Relaxed structures from a DFT study of a neutral Sn atom on Si's site in clean Si(001)-2×1, with its top two layers of Ge

They can include metastable forms and reference structures, such as a clean host or a free molecule. Learned potentials proposed many of the starting structures, and made any amorphous part.

A slab (Ge32H32Si191Sn), relaxed in r2SCAN+rVV10 with the first 64 atoms held:
256
Lattice="15.3748 0 0 0 15.3748 0 0 0 32.5" pbc="T T F"
H 1.133 1.922 6
H 2.711 1.922 6
H 4.977 1.922 6
H 6.554 1.922 6
H 8.82 1.922 6
H 10.398 1.922 6
H 12.664 1.922 6
H 14.242 1.922 6
H 1.133 5.766 6
H 2.711 5.766 6
H 4.977 5.766 6
H 6.554 5.766 6
H 8.82 5.766 6
H 10.398 5.766 6
H 12.664 5.766 6
H 14.242 5.766 6
H 1.133 9.609 6
H 2.711 9.609 6
H 4.977 9.609 6
H 6.554 9.609 6
H 8.82 9.609 6
H 10.398 9.609 6
H 12.664 9.609 6
H 14.242 9.609 6
H 1.133 13.453 6
H 2.711 13.453 6
H 4.977 13.453 6
H 6.554 13.453 6
H 8.82 13.453 6
H 10.398 13.453 6
H 12.664 13.453 6
H 14.242 13.453 6
Si 0 1.922 6.968
Si 3.844 1.922 6.968
Si 7.687 1.922 6.968
Si 11.531 1.922 6.968
Si 0 5.766 6.968
Si 3.844 5.766 6.968
Si 7.687 5.766 6.968
Si 11.531 5.766 6.968
Si 0 9.609 6.968
Si 3.844 9.609 6.968
Si 7.687 9.609 6.968
Si 11.531 9.609 6.968
Si 0 13.453 6.968
Si 3.844 13.453 6.968
Si 7.687 13.453 6.968
Si 11.531 13.453 6.968
Si 0 0 8.327
Si 3.844 0 8.327
Si 7.687 0 8.327
Si 11.531 0 8.327
Si 0 3.844 8.327
Si 3.844 3.844 8.327
Si 7.687 3.844 8.327
Si 11.531 3.844 8.327
Si 0 7.687 8.327
Si 3.844 7.687 8.327
Si 7.687 7.687 8.327
Si 11.531 7.687 8.327
Si 0 11.531 8.327
Si 3.844 11.531 8.327
Si 7.687 11.531 8.327
Si 11.531 11.531 8.327
Si 1.922 0 9.678
Si 5.766 0 9.687
Si 9.609 0 9.682
Si 13.453 0 9.687
Si 1.922 3.843 9.682
Si 5.765 3.843 9.687
Si 9.609 3.844 9.682
Si 13.453 3.843 9.687
Si 1.922 7.687 9.68
Si 5.766 7.687 9.687
Si 9.609 7.687 9.682
Si 13.453 7.687 9.687
Si 1.922 11.532 9.682
Si 5.765 11.531 9.687
Si 9.609 11.531 9.682
Si 13.453 11.532 9.687
Si 1.922 1.919 11.034
Si 5.766 1.922 11.048
Si 9.609 1.921 11.039
Si 13.452 1.921 11.048
Si 1.922 5.766 11.036
Si 5.766 5.766 11.048
Si 9.609 5.766 11.039
Si 13.453 5.765 11.048
Si 1.922 9.609 11.036
Si 5.766 9.609 11.047
Si 9.609 9.609 11.039
Si 13.453 9.609 11.047
Si 1.922 13.456 11.034
Si 5.766 13.453 11.049
Si 9.609 13.454 11.039
Si 13.452 13.453 11.049
Si 0.008 1.917 12.398
Si 3.836 1.919 12.399
Si 7.694 1.921 12.404
Si 11.524 1.921 12.403
Si 0.007 5.765 12.4
Si 3.837 5.767 12.4
Si 7.693 5.765 12.402
Si 11.526 5.766 12.402
Si 0.006 9.609 12.4
Si 3.837 9.609 12.4
Si 7.693 9.609 12.402
Si 11.526 9.61 12.402
Si 0.008 13.457 12.398
Si 3.836 13.457 12.399
Si 7.694 13.453 12.404
Si 11.524 13.454 12.404
Si 0.004 0 13.764
Si 3.832 0.001 13.764
Si 7.692 0 13.764
Si 11.518 0.001 13.765
Si 0.017 3.838 13.753
Si 3.833 3.842 13.753
Si 7.699 3.844 13.763
Si 11.525 3.844 13.761
Si 0.008 7.687 13.759
Si 3.833 7.688 13.761
Si 7.693 7.687 13.762
Si 11.522 7.688 13.762
Si 0.017 11.535 13.753
Si 3.833 11.534 13.753
Si 7.699 11.53 13.763
Si 11.525 11.531 13.761
Si 1.917 0 15.141
Si 5.762 0 15.107
Si 9.604 0 15.143
Si 13.448 0 15.109
Si 1.926 3.843 15.138
Si 5.76 3.839 15.092
Si 9.613 3.847 15.143
Si 13.464 3.833 15.09
Si 1.919 7.687 15.139
Si 5.762 7.687 15.104
Si 9.607 7.687 15.138
Si 13.453 7.687 15.101
Si 1.926 11.531 15.138
Si 5.76 11.535 15.092
Si 9.613 11.528 15.143
Si 13.464 11.541 15.09
Si 5.758 5.756 16.445
Si 13.469 5.752 16.436
Si 5.758 9.619 16.446
Si 13.469 9.623 16.437
Si 1.919 1.924 16.507
Si 5.76 1.927 16.454
Si 9.606 1.925 16.508
Si 13.449 1.924 16.459
Si 1.925 5.766 16.506
Si 9.611 5.771 16.511
Si 1.925 9.609 16.506
Si 9.611 9.603 16.511
Si 5.76 13.448 16.454
Si 9.606 13.45 16.508
Si 1.919 13.451 16.507
Si 13.449 13.451 16.459
Si 3.866 1.921 17.842
Si 7.655 1.934 17.838
Si 11.552 1.923 17.846
Si 15.346 1.926 17.843
Si 3.871 5.768 17.844
Si 7.649 5.753 17.83
Si 11.581 5.751 17.819
Si 15.352 5.763 17.84
Si 3.871 9.606 17.844
Si 7.649 9.622 17.83
Si 11.581 9.623 17.819
Si 15.353 9.613 17.84
Si 7.655 13.442 17.838
Si 15.346 13.449 17.842
Si 3.866 13.454 17.842
Si 11.552 13.451 17.846
Si 7.553 7.687 19.147
Si 11.74 7.687 19.126
Si 3.887 0 19.206
Si 7.639 0 19.175
Si 11.569 -0.001 19.207
Si 15.342 0 19.195
Si 3.868 3.845 19.199
Si 7.633 3.849 19.217
Si 11.554 3.849 19.206
Si 15.321 3.847 19.208
Si 0.003 7.688 19.196
Si 3.891 7.687 19.214
Si 3.868 11.53 19.199
Si 7.633 11.526 19.217
Si 11.554 11.525 19.206
Si 15.321 11.529 19.208
Si 1.924 0 20.482
Si 9.586 -0.001 20.458
Si 1.909 3.844 20.484
Si 9.597 3.81 20.497
Si 1.942 7.688 20.485
Si 1.909 11.533 20.484
Si 9.597 11.564 20.498
Si 5.78 0 20.634
Si 13.466 0 20.635
Si 5.739 3.843 20.645
Si 13.429 3.842 20.644
Sn 9.667 7.686 20.559
Si 5.739 11.531 20.645
Si 13.429 11.533 20.644
Si 5.761 7.688 20.661
Si 13.529 7.688 20.65
Si 1.915 1.922 21.817
Si 9.593 1.888 21.797
Si 1.924 5.766 21.817
Si 1.924 9.611 21.815
Si 1.915 13.454 21.818
Si 9.594 13.486 21.798
Si 5.764 1.919 22.018
Si 13.444 1.919 22.018
Si 9.607 5.586 22.003
Si 5.771 5.758 22.039
Si 13.459 5.762 22.03
Si 5.771 9.617 22.039
Si 13.459 9.613 22.03
Si 9.608 9.786 22.002
Si 5.764 13.456 22.019
Si 13.444 13.456 22.019
Ge 11.446 1.795 23.323
Ge 11.446 13.583 23.325
Ge 3.783 1.786 23.357
Ge 0.048 2.053 23.359
Ge 7.742 2.062 23.357
Ge 0.064 5.626 23.366
Ge 3.784 5.899 23.365
Ge 3.784 9.478 23.364
Ge 0.066 9.744 23.364
Ge 0.047 13.316 23.36
Ge 7.742 13.311 23.357
Ge 3.784 13.592 23.358
Ge 7.695 5.594 23.47
Ge 11.54 5.884 23.474
Ge 11.539 9.495 23.474
Ge 7.696 9.78 23.469
Ge 8.66 -0.001 24.183
Ge 2.868 3.84 24.201
Ge 0.978 7.685 24.204
Ge 8.633 7.687 24.214
Ge 2.868 11.536 24.2
Ge 0.967 15.372 24.197
Ge 10.587 3.844 24.268
Ge 10.587 11.534 24.269
Ge 3.332 0.001 25.048
Ge 11.026 0.002 25.029
Ge 0.504 3.836 25.052
Ge 8.187 3.78 25.129
Ge 3.341 7.689 25.052
Ge 10.986 7.689 25.084
Ge 0.504 11.533 25.052
Ge 8.187 11.594 25.13

A slab (Ge32H32Si191Sn), relaxed in r2SCAN+rVV10 with the first 64 atoms held:
256
Lattice="15.3748 0 0 0 15.3748 0 0 0 32.5" pbc="T T F"
H 1.133 1.922 6
H 2.711 1.922 6
H 4.977 1.922 6
H 6.554 1.922 6
H 8.82 1.922 6
H 10.398 1.922 6
H 12.664 1.922 6
H 14.242 1.922 6
H 1.133 5.766 6
H 2.711 5.766 6
H 4.977 5.766 6
H 6.554 5.766 6
H 8.82 5.766 6
H 10.398 5.766 6
H 12.664 5.766 6
H 14.242 5.766 6
H 1.133 9.609 6
H 2.711 9.609 6
H 4.977 9.609 6
H 6.554 9.609 6
H 8.82 9.609 6
H 10.398 9.609 6
H 12.664 9.609 6
H 14.242 9.609 6
H 1.133 13.453 6
H 2.711 13.453 6
H 4.977 13.453 6
H 6.554 13.453 6
H 8.82 13.453 6
H 10.398 13.453 6
H 12.664 13.453 6
H 14.242 13.453 6
Si 0 1.922 6.968
Si 3.844 1.922 6.968
Si 7.687 1.922 6.968
Si 11.531 1.922 6.968
Si 0 5.766 6.968
Si 3.844 5.766 6.968
Si 7.687 5.766 6.968
Si 11.531 5.766 6.968
Si 0 9.609 6.968
Si 3.844 9.609 6.968
Si 7.687 9.609 6.968
Si 11.531 9.609 6.968
Si 0 13.453 6.968
Si 3.844 13.453 6.968
Si 7.687 13.453 6.968
Si 11.531 13.453 6.968
Si 0 0 8.327
Si 3.844 0 8.327
Si 7.687 0 8.327
Si 11.531 0 8.327
Si 0 3.844 8.327
Si 3.844 3.844 8.327
Si 7.687 3.844 8.327
Si 11.531 3.844 8.327
Si 0 7.687 8.327
Si 3.844 7.687 8.327
Si 7.687 7.687 8.327
Si 11.531 7.687 8.327
Si 0 11.531 8.327
Si 3.844 11.531 8.327
Si 7.687 11.531 8.327
Si 11.531 11.531 8.327
Si 1.921 0 9.678
Si 5.766 0 9.687
Si 9.609 0 9.682
Si 13.452 0 9.687
Si 1.922 3.843 9.682
Si 5.766 3.843 9.687
Si 9.609 3.843 9.682
Si 13.453 3.843 9.687
Si 1.922 7.687 9.68
Si 5.765 7.687 9.687
Si 9.609 7.687 9.682
Si 13.453 7.687 9.687
Si 1.922 11.532 9.682
Si 5.766 11.532 9.687
Si 9.609 11.531 9.682
Si 13.453 11.531 9.687
Si 1.921 1.919 11.034
Si 5.766 1.921 11.049
Si 9.61 1.921 11.039
Si 13.452 1.922 11.049
Si 1.922 5.766 11.036
Si 5.765 5.765 11.047
Si 9.609 5.766 11.039
Si 13.453 5.766 11.047
Si 1.922 9.609 11.036
Si 5.765 9.609 11.047
Si 9.609 9.609 11.039
Si 13.453 9.609 11.048
Si 1.921 13.456 11.034
Si 5.766 13.453 11.048
Si 9.61 13.454 11.039
Si 13.452 13.453 11.049
Si 0.007 1.918 12.399
Si 3.836 1.918 12.398
Si 7.694 1.921 12.404
Si 11.525 1.922 12.404
Si 0.006 5.766 12.4
Si 3.837 5.765 12.4
Si 7.693 5.765 12.402
Si 11.526 5.766 12.402
Si 0.007 9.608 12.4
Si 3.837 9.61 12.4
Si 7.693 9.609 12.402
Si 11.526 9.61 12.402
Si 0.007 13.456 12.399
Si 3.836 13.458 12.398
Si 7.694 13.453 12.403
Si 11.525 13.453 12.404
Si 0.012 0 13.764
Si 3.84 0 13.764
Si 7.7 0 13.765
Si 11.526 0 13.764
Si 0.011 3.841 13.753
Si 3.826 3.839 13.753
Si 7.694 3.844 13.761
Si 11.52 3.845 13.763
Si 0.011 7.687 13.761
Si 3.836 7.688 13.759
Si 7.697 7.687 13.761
Si 11.526 7.688 13.762
Si 0.011 11.533 13.753
Si 3.826 11.536 13.753
Si 7.694 11.53 13.761
Si 11.52 11.531 13.763
Si 1.927 0 15.141
Si 5.771 0 15.109
Si 9.614 0 15.143
Si 13.456 0 15.107
Si 1.918 3.843 15.138
Si 5.754 3.834 15.09
Si 9.606 3.847 15.143
Si 13.458 3.839 15.092
Si 1.924 7.687 15.139
Si 5.765 7.687 15.101
Si 9.612 7.687 15.138
Si 13.456 7.687 15.104
Si 1.918 11.531 15.138
Si 5.754 11.541 15.09
Si 9.606 11.528 15.143
Si 13.458 11.535 15.092
Si 5.75 5.752 16.436
Si 13.461 5.756 16.445
Si 5.75 9.623 16.436
Si 13.461 9.619 16.445
Si 1.925 1.924 16.507
Si 5.769 1.924 16.459
Si 9.612 1.925 16.508
Si 13.459 1.927 16.454
Si 1.919 5.766 16.506
Si 9.607 5.771 16.511
Si 1.919 9.609 16.506
Si 9.607 9.603 16.511
Si 9.612 13.45 16.508
Si 13.458 13.448 16.454
Si 1.925 13.451 16.507
Si 5.769 13.451 16.459
Si 3.873 1.926 17.842
Si 7.666 1.923 17.846
Si 11.564 1.933 17.838
Si 15.352 1.921 17.842
Si 3.866 5.762 17.84
Si 7.638 5.751 17.819
Si 11.57 5.752 17.83
Si 15.347 5.769 17.844
Si 3.866 9.612 17.84
Si 7.638 9.624 17.819
Si 11.57 9.622 17.83
Si 15.347 9.607 17.844
Si 3.873 13.449 17.843
Si 11.563 13.441 17.838
Si 7.666 13.451 17.846
Si 15.352 13.454 17.842
Si 7.479 7.687 19.127
Si 11.665 7.687 19.148
Si 3.877 0 19.195
Si 7.65 0 19.207
Si 11.58 0 19.175
Si 15.332 0 19.206
Si 3.897 3.846 19.208
Si 7.664 3.849 19.206
Si 11.585 3.848 19.217
Si 15.35 3.845 19.198
Si 3.84 7.687 19.196
Si 15.327 7.688 19.214
Si 3.897 11.528 19.208
Si 7.664 11.526 19.206
Si 11.585 11.526 19.217
Si 15.351 11.53 19.198
Si 1.92 0.001 20.482
Si 9.633 -0.001 20.457
Si 1.934 3.844 20.483
Si 9.622 3.809 20.497
Si 1.902 7.688 20.485
Si 1.934 11.532 20.483
Si 9.622 11.564 20.497
Si 5.752 0 20.635
Si 13.439 0 20.634
Si 5.789 3.842 20.644
Si 13.479 3.844 20.645
Si 5.69 7.687 20.65
Sn 9.552 7.686 20.559
Si 5.789 11.533 20.644
Si 13.479 11.532 20.645
Si 13.457 7.687 20.661
Si 1.929 1.922 21.817
Si 9.626 1.887 21.796
Si 1.92 5.765 21.816
Si 1.92 9.611 21.816
Si 1.929 13.454 21.817
Si 9.626 13.486 21.796
Si 5.775 1.919 22.018
Si 13.454 1.919 22.018
Si 9.61 5.586 22.002
Si 5.759 5.762 22.03
Si 13.447 5.758 22.039
Si 5.76 9.613 22.03
Si 13.447 9.617 22.039
Si 9.611 9.787 22.001
Si 5.775 13.456 22.018
Si 13.454 13.456 22.018
Ge 7.774 1.794 23.322
Ge 7.773 13.582 23.324
Ge 0.06 1.783 23.357
Ge 3.796 2.055 23.358
Ge 11.477 2.063 23.356
Ge 3.779 5.627 23.365
Ge 0.06 5.897 23.364
Ge 0.059 9.476 23.364
Ge 3.779 9.746 23.364
Ge 3.796 13.318 23.36
Ge 11.476 13.313 23.357
Ge 0.061 13.59 23.357
Ge 11.523 5.595 23.469
Ge 7.678 5.882 23.475
Ge 7.679 9.494 23.473
Ge 11.523 9.781 23.469
Ge 2.877 -0.001 24.197
Ge 10.558 0.001 24.182
Ge 0.976 3.838 24.2
Ge 2.866 7.686 24.203
Ge 10.584 7.688 24.213
Ge 0.976 11.534 24.2
Ge 8.631 3.844 24.268
Ge 8.631 11.532 24.269
Ge 0.512 -0.001 25.047
Ge 8.193 0.001 25.027
Ge 3.34 3.837 25.051
Ge 11.031 3.781 25.129
Ge 0.503 7.687 25.051
Ge 8.232 7.688 25.084
Ge 3.339 11.535 25.051
Ge 11.032 11.595 25.129

A slab (Ge32H32Si191Sn), relaxed in r2SCAN+rVV10 with the first 64 atoms held:
256
Lattice="15.3748 0 0 0 15.3748 0 0 0 32.5" pbc="T T F"
H 1.133 1.922 6
H 2.711 1.922 6
H 4.977 1.922 6
H 6.554 1.922 6
H 8.82 1.922 6
H 10.398 1.922 6
H 12.664 1.922 6
H 14.242 1.922 6
H 1.133 5.766 6
H 2.711 5.766 6
H 4.977 5.766 6
H 6.554 5.766 6
H 8.82 5.766 6
H 10.398 5.766 6
H 12.664 5.766 6
H 14.242 5.766 6
H 1.133 9.609 6
H 2.711 9.609 6
H 4.977 9.609 6
H 6.554 9.609 6
H 8.82 9.609 6
H 10.398 9.609 6
H 12.664 9.609 6
H 14.242 9.609 6
H 1.133 13.453 6
H 2.711 13.453 6
H 4.977 13.453 6
H 6.554 13.453 6
H 8.82 13.453 6
H 10.398 13.453 6
H 12.664 13.453 6
H 14.242 13.453 6
Si 0 1.922 6.968
Si 3.844 1.922 6.968
Si 7.687 1.922 6.968
Si 11.531 1.922 6.968
Si 0 5.766 6.968
Si 3.844 5.766 6.968
Si 7.687 5.766 6.968
Si 11.531 5.766 6.968
Si 0 9.609 6.968
Si 3.844 9.609 6.968
Si 7.687 9.609 6.968
Si 11.531 9.609 6.968
Si 0 13.453 6.968
Si 3.844 13.453 6.968
Si 7.687 13.453 6.968
Si 11.531 13.453 6.968
Si 0 0 8.327
Si 3.844 0 8.327
Si 7.687 0 8.327
Si 11.531 0 8.327
Si 0 3.844 8.327
Si 3.844 3.844 8.327
Si 7.687 3.844 8.327
Si 11.531 3.844 8.327
Si 0 7.687 8.327
Si 3.844 7.687 8.327
Si 7.687 7.687 8.327
Si 11.531 7.687 8.327
Si 0 11.531 8.327
Si 3.844 11.531 8.327
Si 7.687 11.531 8.327
Si 11.531 11.531 8.327
Si 5.766 -0.001 9.688
Si 9.609 -0.001 9.683
Si 1.921 3.843 9.682
Si 5.765 3.843 9.688
Si 9.609 3.843 9.683
Si 13.454 3.843 9.687
Si 1.921 7.688 9.682
Si 5.766 7.688 9.688
Si 9.609 7.688 9.683
Si 13.454 7.688 9.687
Si 1.92 11.535 9.679
Si 5.766 11.532 9.688
Si 9.609 11.532 9.683
Si 13.455 11.535 9.684
Si 1.92 15.371 9.68
Si 13.455 15.371 9.684
Si 1.916 1.916 11.032
Si 5.765 1.921 11.048
Si 9.609 1.92 11.04
Si 13.459 1.916 11.041
Si 1.92 5.766 11.039
Si 5.764 5.766 11.048
Si 9.61 5.766 11.04
Si 13.455 5.766 11.048
Si 1.916 9.615 11.032
Si 5.766 9.611 11.048
Si 9.609 9.611 11.04
Si 13.459 9.615 11.041
Si 1.922 13.453 11.042
Si 9.609 13.453 11.042
Si 5.766 13.453 11.051
Si 13.453 13.453 11.051
Si 0.005 1.919 12.404
Si 3.829 1.91 12.39
Si 7.692 1.922 12.406
Si 11.535 1.911 12.39
Si 0.006 5.765 12.406
Si 3.836 5.766 12.402
Si 7.692 5.765 12.402
Si 11.528 5.766 12.402
Si 0.005 9.611 12.404
Si 3.829 9.621 12.39
Si 7.692 9.609 12.406
Si 11.536 9.621 12.391
Si 0.005 13.452 12.406
Si 3.839 13.453 12.407
Si 7.692 13.452 12.408
Si 11.525 13.453 12.407
Si 3.823 3.828 13.742
Si 11.541 3.828 13.743
Si 3.817 7.705 13.743
Si 11.536 7.704 13.743
Si 0.005 -0.001 13.767
Si 3.832 0 13.767
Si 7.692 0 13.768
Si 11.521 0 13.767
Si 0.011 3.841 13.765
Si 7.698 3.846 13.765
Si 0.006 7.689 13.765
Si 7.693 7.685 13.764
Si 0.011 11.531 13.767
Si 3.838 11.532 13.767
Si 7.698 11.53 13.769
Si 11.527 11.532 13.766
Si 1.918 -0.001 15.145
Si 5.762 0.001 15.112
Si 9.605 0.001 15.145
Si 13.45 -0.001 15.111
Si 1.925 3.842 15.142
Si 5.745 3.824 15.079
Si 9.636 3.824 15.113
Si 13.458 3.842 15.108
Si 1.917 7.688 15.143
Si 5.74 7.71 15.079
Si 9.629 7.708 15.114
Si 13.452 7.689 15.108
Si 1.926 11.532 15.145
Si 5.769 11.53 15.114
Si 9.613 11.53 15.146
Si 13.457 11.532 15.111
Si 5.629 5.767 16.365
Si 9.745 5.766 16.416
Si 1.921 1.921 16.511
Si 5.761 1.923 16.467
Si 9.609 1.923 16.515
Si 13.454 1.921 16.463
Si 1.905 5.765 16.513
Si 13.474 5.765 16.463
Si 1.922 9.61 16.512
Si 5.764 9.609 16.47
Si 9.611 9.608 16.516
Si 13.455 9.61 16.463
Si 1.923 13.452 16.514
Si 5.766 13.453 16.467
Si 9.609 13.453 16.514
Si 13.453 13.452 16.466
Si 11.557 1.916 17.847
Si 15.35 1.923 17.848
Si 11.594 5.767 17.849
Si 11.558 9.609 17.848
Si 15.351 9.611 17.849
Si 11.555 13.454 17.85
Si 3.865 1.917 17.851
Si 7.659 1.888 17.853
Si 3.835 5.768 17.851
Sn 7.662 5.766 17.863
Si 15.351 5.762 17.853
Si 3.867 9.61 17.852
Si 7.663 9.65 17.857
Si 15.351 13.45 17.851
Si 3.869 13.455 17.852
Si 7.664 13.452 17.855
Si 3.895 -0.001 19.219
Si 11.582 -0.001 19.214
Si 15.351 0 19.205
Si 3.869 3.84 19.207
Si 11.551 3.838 19.203
Si 15.322 3.84 19.217
Si 3.9 7.691 19.217
Si 11.584 7.691 19.213
Si 15.354 7.689 19.206
Si 3.867 11.533 19.209
Si 11.553 11.53 19.206
Si 15.323 11.529 19.216
Si 7.635 11.551 19.225
Si 7.662 15.359 19.212
Si 7.628 3.7 19.327
Si 7.667 7.833 19.324
Si 1.933 0.001 20.495
Si 9.623 0.004 20.497
Si 1.911 3.842 20.494
Si 9.616 3.817 20.53
Si 1.937 7.691 20.495
Si 9.651 7.718 20.539
Si 1.909 11.532 20.496
Si 9.6 11.531 20.502
Si 13.475 -0.001 20.644
Si 13.425 3.838 20.646
Si 13.477 7.687 20.645
Si 13.427 11.527 20.646
Si 5.785 0 20.657
Si 5.715 3.816 20.692
Si 5.766 7.716 20.693
Si 5.737 11.534 20.658
Si 1.927 1.921 21.834
Si 1.923 5.766 21.825
Si 9.604 5.765 21.831
Si 1.929 9.611 21.833
Si 1.918 13.454 21.83
Si 9.608 13.458 21.826
Si 9.635 1.905 21.867
Si 9.637 9.633 21.875
Si 13.451 1.916 22.031
Si 5.767 5.765 22.04
Si 13.45 5.763 22.022
Si 13.455 9.607 22.03
Si 5.759 13.454 22.039
Si 13.447 13.451 22.021
Si 5.747 1.903 22.069
Si 5.747 9.63 22.068
Ge 3.773 1.767 23.406
Ge 11.499 1.76 23.409
Ge 0.055 2.056 23.366
Ge 7.745 2.056 23.386
Ge 0.052 5.628 23.362
Ge 7.745 5.631 23.38
Ge 3.783 5.896 23.375
Ge 11.475 5.888 23.367
Ge 3.775 9.485 23.405
Ge 11.508 9.471 23.416
Ge 0.057 9.744 23.368
Ge 7.743 9.756 23.391
Ge 0.044 13.316 23.364
Ge 7.745 13.319 23.37
Ge 3.776 13.585 23.381
Ge 11.472 13.579 23.363
Ge 2.862 3.839 24.216
Ge 10.571 3.827 24.214
Ge 0.966 7.684 24.207
Ge 8.659 7.693 24.213
Ge 2.843 11.538 24.229
Ge 10.575 11.523 24.227
Ge 0.957 15.369 24.212
Ge 8.665 15.373 24.221
Ge 0.494 3.844 25.053
Ge 8.206 3.846 25.066
Ge 3.325 7.678 25.068
Ge 11.023 7.663 25.065
Ge 0.475 11.535 25.059
Ge 8.202 11.545 25.072
Ge 11.033 15.34 25.083
Ge 3.31 15.357 25.082
